Relaxed structures: P63/mcm Zr5Si3(0001) on P-3m1 La2O2Se(0001)

1 cell of Zr5Si3(0001) on 4 of La2O2Se(0001), with [2-1-10] along [11-20]; the film is strained by +2.0% and +2.0% in the plane and −1.1% along its normal. The learned potential PET-MAD placed the film on the substrate, for up to three pairs of terminations. DFT then relaxed up to 6 Å on each side of the interface, with the rest of the substrate held and the rest of the film rigid, and the same atoms of each slab alone.

The interface (24 La, 24 O, 12 Se, 15 Si and 25 Zr atoms), relaxed in r2SCAN+rVV10:
100
Lattice="8.148 0 0 -4.074 7.0564 0 0 0 48" pbc="T T F"
O -0.002 2.351 6.915
O 4.072 2.351 6.915
O -2.039 5.879 6.915
O 2.035 5.879 6.915
La 2.034 1.176 7.459
La 6.108 1.176 7.459
La -0.003 4.704 7.459
La 4.071 4.704 7.459
Se -0.001 0.003 9.539
Se 4.073 0.003 9.539
Se -2.038 3.531 9.539
Se 2.036 3.531 9.539
La 0 2.352 11.613
La 4.074 2.352 11.613
La -2.037 5.88 11.613
La 2.037 5.88 11.613
O 2.037 1.176 12.243
O 6.111 1.176 12.243
O 0 4.704 12.243
O 4.074 4.704 12.243
O 0 2.352 14.013
O 4.074 2.352 14.013
O -2.037 5.88 14.013
O 2.037 5.88 14.013
La 2.037 1.176 14.643
La 6.111 1.176 14.643
La 0 4.704 14.643
La 4.074 4.704 14.643
Se 0 0 16.704
Se 4.074 0 16.704
Se -2.037 3.528 16.704
Se 2.037 3.528 16.704
La 0 2.352 18.765
La 4.074 2.352 18.765
La -2.037 5.88 18.765
La 2.037 5.88 18.765
O 2.037 1.176 19.396
O 6.111 1.176 19.396
O 0 4.704 19.396
O 4.074 4.704 19.396
O 0 2.352 21.166
O 4.074 2.352 21.166
O -2.037 5.88 21.166
O 2.037 5.88 21.166
La 2.039 1.188 21.796
La 6.105 1.18 21.794
La -0.005 4.707 21.801
La 4.069 4.706 21.793
Se -0.011 0.049 23.828
Se 2.022 3.546 23.774
Se 6.103 3.495 23.838
Se 4.1 0.026 24.011
La 0.026 2.38 25.839
La -2.099 5.815 25.815
La 3.846 2.569 26.097
La 2.208 5.994 26.07
O 4.133 4.798 26.155
O 6.05 1.512 26.699
O 1.462 0.742 26.811
O 1.665 3.808 26.821
Si -1.196 4.582 28.63
Zr 6.317 1.875 28.691
Zr 1.4 3.772 28.828
Zr 1.208 0.595 28.858
Si 3.566 2.079 29.196
Si 2.749 6.296 29.16
Zr 4.57 4.499 29.972
Zr 0.132 6.616 29.977
Si 5.202 2.068 31.41
Zr -0.728 3.852 31.526
Si 1.929 4.899 31.463
Zr 7.405 0.34 31.648
Si -2.213 6.416 31.572
Zr 2.353 2.111 31.684
Zr 4.384 4.43 32.899
Zr 0.298 6.814 32.889
Zr 1.34 0.284 34.319
Si 3.464 2.084 34.319
Zr 6.376 2.085 34.319
Zr 1.341 3.884 34.32
Si -1.277 4.821 34.32
Si 2.796 6.405 34.318
Zr 4.377 4.437 35.693
Zr 0.303 6.789 35.693
Zr 7.409 0.28 37.067
Zr 2.388 2.085 37.067
Si 5.294 2.084 37.059
Zr -0.74 3.889 37.068
Si 1.883 4.821 37.061
Si -2.191 6.404 37.058
Zr 4.38 4.438 38.447
Zr 0.302 6.791 38.448
Zr 1.336 0.3 39.659
Zr 6.383 2.089 39.662
Zr 1.339 3.878 39.661
Si 3.518 2.088 39.886
Si -1.302 4.87 39.881
Si 2.77 6.362 39.881
Zr 4.378 4.448 41.144
Zr 0.3 6.791 41.144

The strained slab of P63/mcm Zr5Si3(0001) alone (15 Si and 25 Zr atoms), relaxed in r2SCAN+rVV10:
40
Lattice="8.148 0 0 -4.074 7.0564 0 0 0 25.6" pbc="T T F"
Si 3.161 2.37 6.609
Si -1.451 5.033 6.608
Si 2.612 6.745 6.636
Zr 1.149 0.505 6.712
Zr 6.088 2.358 6.712
Zr 1.161 4.231 6.721
Zr 4.134 0.022 7.75
Zr 4.178 4.703 7.75
Zr 7.21 0.596 9.335
Zr 2.176 2.374 9.332
Si 5.056 2.366 9.309
Zr -0.955 4.181 9.331
Si 1.688 5.144 9.301
Si -2.402 6.671 9.309
Zr 4.158 0.026 10.684
Zr 4.169 4.724 10.684
Zr 1.125 0.57 12.078
Si 3.248 2.37 12.078
Zr 6.16 2.372 12.078
Zr 1.126 4.17 12.079
Si -1.493 5.107 12.079
Si 2.58 6.691 12.077
Zr 4.162 0.019 13.451
Zr 4.161 4.723 13.451
Zr 7.193 0.566 14.825
Zr 2.172 2.371 14.826
Si 5.079 2.37 14.817
Zr -0.955 4.175 14.827
Si 1.667 5.107 14.819
Si -2.407 6.69 14.817
Zr 4.161 0.021 16.207
Zr 4.164 4.724 16.206
Zr 1.121 0.586 17.418
Zr 6.167 2.375 17.421
Zr 1.123 4.164 17.42
Si 3.303 2.374 17.645
Si -1.518 5.156 17.64
Si 2.555 6.648 17.64
Zr 4.159 0.02 18.903
Zr 4.163 4.734 18.903

The interface (24 La, 24 O, 12 Se, 15 Si and 25 Zr atoms), relaxed in r2SCAN+rVV10:
100
Lattice="8.148 0 0 -4.074 7.0564 0 0 0 48" pbc="T T F"
O -0.002 2.351 6.85
O 4.072 2.351 6.85
O -2.039 5.879 6.85
O 2.035 5.879 6.85
La 2.034 1.176 7.394
La 6.108 1.176 7.394
La -0.003 4.704 7.394
La 4.071 4.704 7.394
Se -0.001 0.003 9.474
Se 4.073 0.003 9.474
Se -2.038 3.531 9.474
Se 2.036 3.531 9.474
La 0 2.352 11.548
La 4.074 2.352 11.548
La -2.037 5.88 11.548
La 2.037 5.88 11.548
O 2.037 1.176 12.178
O 6.111 1.176 12.178
O 0 4.704 12.178
O 4.074 4.704 12.178
O 0 2.352 13.948
O 4.074 2.352 13.948
O -2.037 5.88 13.948
O 2.037 5.88 13.948
La 2.037 1.176 14.578
La 6.111 1.176 14.578
La 0 4.704 14.578
La 4.074 4.704 14.578
Se 0 0 16.639
Se 4.074 0 16.639
Se -2.037 3.528 16.639
Se 2.037 3.528 16.639
La 0 2.352 18.7
La 4.074 2.352 18.7
La -2.037 5.88 18.7
La 2.037 5.88 18.7
O 2.037 1.176 19.331
O 6.111 1.176 19.331
O 0 4.704 19.331
O 4.074 4.704 19.331
O 0 2.352 21.101
O 4.074 2.352 21.101
O -2.037 5.88 21.101
O 2.037 5.88 21.101
La 2.048 1.198 21.72
La 6.086 1.176 21.721
La 4.086 4.684 21.72
La -0.002 4.705 21.765
Se -4.073 7.056 23.736
Se 3.99 0.113 23.82
Se 6.055 3.401 23.821
Se 2.179 3.542 23.823
La 0.206 2.277 25.696
La -2.201 5.741 25.705
La 2 6.095 25.696
O 0.009 4.709 25.926
La 4.056 2.353 26.611
O 2.061 0.78 26.743
O 6.453 1.397 26.756
O 3.706 4.879 26.754
Zr -0.002 4.701 27.897
Zr 2.1 0.097 28.877
Zr 6.997 1.765 28.854
Zr 3.116 5.18 28.867
Si 1.509 2.814 29.036
Si -2.392 4.338 29.024
Si 0.89 6.941 29.034
Zr 4.07 2.348 30.149
Zr -0.012 4.696 30.527
Si 3.151 0.046 31.683
Zr 1.021 1.776 31.721
Si 6.532 2.705 31.689
Si 2.524 4.282 31.692
Zr 5.11 5.258 31.712
Zr 1.989 7.055 31.727
Zr 4.08 2.347 33.066
Zr -0.005 4.705 33.135
Zr 2.081 -0.001 34.476
Si 4.991 0.001 34.477
Zr -1.037 1.8 34.477
Si 1.583 2.738 34.475
Si -2.492 4.32 34.474
Zr 3.038 5.261 34.475
Zr 4.077 2.354 35.849
Zr 0.003 4.705 35.849
Si 3.172 0.029 37.233
Zr 1.04 1.809 37.212
Si 6.541 2.731 37.234
Si 2.517 4.299 37.234
Zr -3.025 5.254 37.213
Zr 1.992 7.051 37.213
Zr 0.002 4.708 38.545
Zr 4.071 2.352 38.805
Zr 2.046 0 39.803
Zr -1.023 1.782 39.804
Zr 3.043 5.282 39.807
Si 1.538 2.802 39.959
Si -2.421 4.328 39.955
Si 0.883 6.991 39.956
Zr -0.005 4.71 41.244

The strained slab of P63/mcm Zr5Si3(0001) alone (15 Si and 25 Zr atoms), relaxed in r2SCAN+rVV10:
40
Lattice="8.148 0 0 -4.074 7.0564 0 0 0 26.88" pbc="T T F"
Zr -0.012 4.696 6.644
Si 1.537 2.764 7.896
Si -2.45 4.351 7.894
Si 0.933 6.988 7.884
Zr 7.092 1.81 8.119
Zr 3.041 5.239 8.106
Zr -1.992 7.053 8.101
Zr 4.083 2.342 9.095
Zr -0.009 4.702 9.322
Si 3.166 0.02 10.686
Zr 1.034 1.786 10.68
Si 6.546 2.727 10.702
Si 2.503 4.278 10.691
Zr 5.115 5.234 10.679
Zr 1.987 7.052 10.677
Zr 4.078 2.338 12.042
Zr 0.001 4.702 12.056
Zr -1.035 1.796 13.444
Si 1.585 2.734 13.443
Si -2.491 4.316 13.442
Zr 3.04 5.256 13.443
Zr -1.992 7.051 13.443
Si 0.918 7.053 13.444
Zr 4.078 2.349 14.816
Zr 0.004 4.7 14.816
Si 3.174 0.025 16.201
Zr 1.041 1.805 16.18
Si 6.543 2.727 16.201
Si 2.518 4.295 16.202
Zr -3.024 5.249 16.18
Zr 1.993 7.046 16.181
Zr 0.003 4.703 17.512
Zr 4.073 2.347 17.772
Zr -1.022 1.777 18.771
Zr 3.045 5.278 18.774
Zr -2.026 7.052 18.771
Si 1.539 2.797 18.926
Si -2.419 4.324 18.922
Si 0.885 6.986 18.924
Zr -0.004 4.705 20.212

The interface (24 La, 24 O, 12 Se, 15 Si and 25 Zr atoms), relaxed in r2SCAN+rVV10:
100
Lattice="8.148 0 0 -4.074 7.0564 0 0 0 48" pbc="T T F"
O -0.002 2.351 7.251
O 4.072 2.351 7.251
O -2.039 5.879 7.251
O 2.035 5.879 7.251
La 2.034 1.176 7.795
La 6.108 1.176 7.795
La -0.003 4.704 7.795
La 4.071 4.704 7.795
Se -0.001 0.003 9.875
Se 4.073 0.003 9.875
Se -2.038 3.531 9.875
Se 2.036 3.531 9.875
La 0 2.352 11.949
La 4.074 2.352 11.949
La -2.037 5.88 11.949
La 2.037 5.88 11.949
O 2.037 1.176 12.579
O 6.111 1.176 12.579
O 0 4.704 12.579
O 4.074 4.704 12.579
O 0 2.352 14.349
O 4.074 2.352 14.349
O -2.037 5.88 14.349
O 2.037 5.88 14.349
La 2.037 1.176 14.979
La 6.111 1.176 14.979
La 0 4.704 14.979
La 4.074 4.704 14.979
Se 0 0 17.04
Se 4.074 0 17.04
Se -2.037 3.528 17.04
Se 2.037 3.528 17.04
La 0 2.352 19.101
La 4.074 2.352 19.101
La -2.037 5.88 19.101
La 2.037 5.88 19.101
O 2.037 1.176 19.732
O 6.111 1.176 19.732
O 0 4.704 19.732
O 4.074 4.704 19.732
O 0 2.352 21.502
O 4.074 2.352 21.502
O -2.037 5.88 21.502
O 2.037 5.88 21.502
La 2.039 1.186 22.122
La 6.112 1.185 22.118
La 0 4.696 22.148
La 4.069 4.686 22.143
Se 0 0.039 24.102
Se 4.093 0.13 24.165
Se 2.083 3.433 24.277
Se 6.037 3.43 24.289
La -1.921 5.906 25.981
La 1.973 5.9 26.021
La -0.02 2.25 26.295
O 0.008 4.73 26.694
O 4.074 5.155 26.815
La 4.068 2.941 27.13
O 1.456 0.703 27.212
O 6.75 0.57 27.386
Zr 4.223 6.648 28.449
Zr 0.097 4.533 28.713
Si 2.669 4.822 29.935
Si -0.643 2.189 30.008
Zr 5.338 0.321 30.052
Zr 2.188 2.095 30.099
Si -1.397 6.371 30.077
Zr 5.287 3.844 30.233
Zr -3.899 6.846 31.375
Zr 0.236 4.497 31.486
Zr 3.256 0.385 32.81
Si 1.122 2.137 32.779
Zr 6.371 2.153 32.804
Zr 3.227 3.967 32.827
Si -2.292 4.924 32.801
Si 1.793 6.487 32.782
Zr 0.204 4.513 34.183
Zr -3.87 6.866 34.183
Zr 5.315 0.361 35.556
Si -0.71 2.161 35.556
Zr 2.203 2.162 35.555
Zr 5.316 3.961 35.557
Si 2.697 4.898 35.556
Si -1.378 6.482 35.554
Zr 0.204 4.513 36.948
Zr -3.87 6.866 36.95
Zr 3.238 0.362 38.26
Si 1.103 2.162 38.33
Zr 6.353 2.163 38.26
Zr 3.239 3.962 38.262
Si -2.283 4.912 38.331
Si 1.791 6.468 38.33
Zr 0.205 4.516 39.858
Zr -3.874 6.868 39.86
Zr 5.302 0.387 40.912
Si -0.765 2.164 40.937
Zr 2.223 2.164 40.912
Zr 5.307 3.949 40.913
Si 2.725 4.853 40.937
Si -1.351 6.529 40.937

The strained slab of P63/mcm Zr5Si3(0001) alone (15 Si and 25 Zr atoms), relaxed in r2SCAN+rVV10:
40
Lattice="8.148 0 0 -4.074 7.0564 0 0 0 25.6" pbc="T T F"
Zr 0.131 4.46 6.673
Zr -3.875 6.772 6.673
Si -0.715 2.101 7.874
Si 2.654 4.86 7.875
Si -1.427 6.386 7.923
Zr 5.32 0.261 8.185
Zr 2.118 2.11 8.185
Zr 5.287 3.903 8.161
Zr 0.19 4.46 9.376
Zr -3.904 6.824 9.375
Zr 3.227 0.334 10.773
Si 1.106 2.12 10.806
Zr 6.351 2.115 10.752
Zr 3.208 3.93 10.752
Si -2.307 4.862 10.775
Si 1.76 6.446 10.806
Zr 0.181 4.465 12.15
Zr -3.893 6.818 12.15
Zr 5.292 0.313 13.522
Si -0.733 2.113 13.522
Zr 2.18 2.114 13.522
Zr 5.293 3.913 13.524
Si 2.675 4.85 13.523
Si -1.401 6.434 13.521
Zr 0.181 4.465 14.915
Zr -3.893 6.818 14.916
Zr 3.215 0.315 16.227
Zr 6.33 2.115 16.227
Zr 3.216 3.914 16.228
Si 1.08 2.114 16.297
Si -2.306 4.864 16.298
Si 1.768 6.421 16.296
Zr 0.182 4.468 17.825
Zr -3.896 6.821 17.826
Zr 5.279 0.34 18.878
Si -0.788 2.117 18.903
Zr 2.2 2.116 18.879
Zr 5.284 3.901 18.88
Si 2.702 4.805 18.904
Si -1.374 6.481 18.904
